Relaxed crystal structures

ZnP2O6 (C2/c), relaxed in r2SCAN+rVV10:
{"group": "C2/c", "cell": {"a": 9.7, "b": 8.808, "c": 4.968, "beta": 108.4}, "sites": [["Zn", "4e", 0, 0.8845, 0.25], ["P", "8f", 0.2873, 0.0905, 0.2618], ["O", "8f", 0.1248, 0.0739, 0.1604], ["O", "8f", 0.3504, 0.245, 0.3121], ["O", "8f", 0.3534, 1.0068, 0.0438]]}

YMnPO (P4/nmm), relaxed in r2SCAN+rVV10:
{"group": "P4/nmm", "origin": 2, "cell": {"a": 3.892, "c": 8.426}, "sites": [["Y", "2c", 0.25, 0.25, 0.1296], ["Mn", "2b", 0.75, 0.25, 0.5], ["P", "2c", 0.25, 0.25, 0.6676], ["O", "2a", 0.75, 0.25, 0]]}

Mn2Ni2P2O (I4/mmm), relaxed in r2SCAN+rVV10:
{"group": "I4/mmm", "cell": {"a": 3.86, "c": 11.297}, "sites": [["Mn", "4c", 0, 0.5, 0], ["Ni", "4d", 0, 0.5, 0.25], ["P", "4e", 0, 0, 0.3488], ["O", "2a", 0, 0, 0]]}

Mg2Mn2P2O (I4/mmm), relaxed in r2SCAN+rVV10:
{"group": "I4/mmm", "cell": {"a": 4.038, "c": 13.145}, "sites": [["Mg", "4c", 0, 0.5, 0], ["Mn", "4d", 0, 0.5, 0.25], ["P", "4e", 0, 0, 0.3531], ["O", "2a", 0, 0, 0]]}

ZrMnPO (P4/nmm), relaxed in r2SCAN+rVV10:
{"group": "P4/nmm", "origin": 2, "cell": {"a": 3.614, "c": 8.104}, "sites": [["Zr", "2c", 0.25, 0.25, 0.1518], ["Mn", "2b", 0.75, 0.25, 0.5], ["P", "2c", 0.25, 0.25, 0.6895], ["O", "2a", 0.75, 0.25, 0]]}

VP2O7 (Fdd2), relaxed in r2SCAN+rVV10:
{"group": "Fdd2", "cell": {"a": 15.416, "b": 15.529, "c": 4.177}, "sites": [["V", "8a", 0, 0, 0.09], ["O", "8a", 0, 0, 0.4696], ["P", "16b", 0.2047, 0.0448, 0.1149], ["O", "16b", 0.1197, 0.0288, 0.9568], ["O", "16b", 0.2197, 0.1278, 0.2792], ["O", "16b", 0.2195, 0.9673, 0.3602]]}

MnP2O6 (C2), relaxed in r2SCAN+rVV10:
{"group": "C2", "cell": {"a": 9.738, "b": 4.452, "c": 5.496, "beta": 88.88}, "sites": [["Mn", "2a", 0, 0, 0], ["P", "4c", 0.27, 0.1478, 0.3307], ["O", "4c", 0.1571, 0.2102, 0.159], ["O", "4c", 0.4129, 0.2201, 0.2506], ["O", "4c", 0.2353, 0.3039, 0.5882]]}

MnP2O6 (Ibam), relaxed in r2SCAN+rVV10:
{"group": "Ibam", "cell": {"a": 11.294, "b": 4.486, "c": 10.086}, "sites": [["Mn", "4a", 0, 0, 0.25], ["P", "8j", 0.1666, 0.179, 0], ["O", "16k", 0.1039, 0.2415, 0.1268], ["O", "8j", 0.2931, 0.337, 0]]}

YMn2PO (Cmcm), relaxed in r2SCAN+rVV10:
{"group": "Cmcm", "cell": {"a": 3.87, "b": 20.678, "c": 3.775}, "sites": [["Y", "4c", 0, 0.3044, 0.25], ["Mn", "4c", 0, 0.9568, 0.25], ["Mn", "4c", 0, 0.5457, 0.25], ["P", "4c", 0, 0.1139, 0.25], ["O", "4c", 0, 0.7511, 0.25]]}

Y2Mn3P2O2 (Cmcm), relaxed in r2SCAN+rVV10:
{"group": "Cmcm", "cell": {"a": 3.844, "b": 37.816, "c": 3.896}, "sites": [["Y", "4c", 0, 0.3911, 0.25], ["Y", "4c", 0, 0.1672, 0.25], ["Mn", "4c", 0, 0.9738, 0.25], ["Mn", "4c", 0, 0.5255, 0.25], ["Mn", "4c", 0, 0.7496, 0.25], ["P", "4c", 0, 0.0642, 0.25], ["P", "4c", 0, 0.2876, 0.25], ["O", "4c", 0, 0.8617, 0.25], ["O", "4c", 0, 0.6378, 0.25]]}
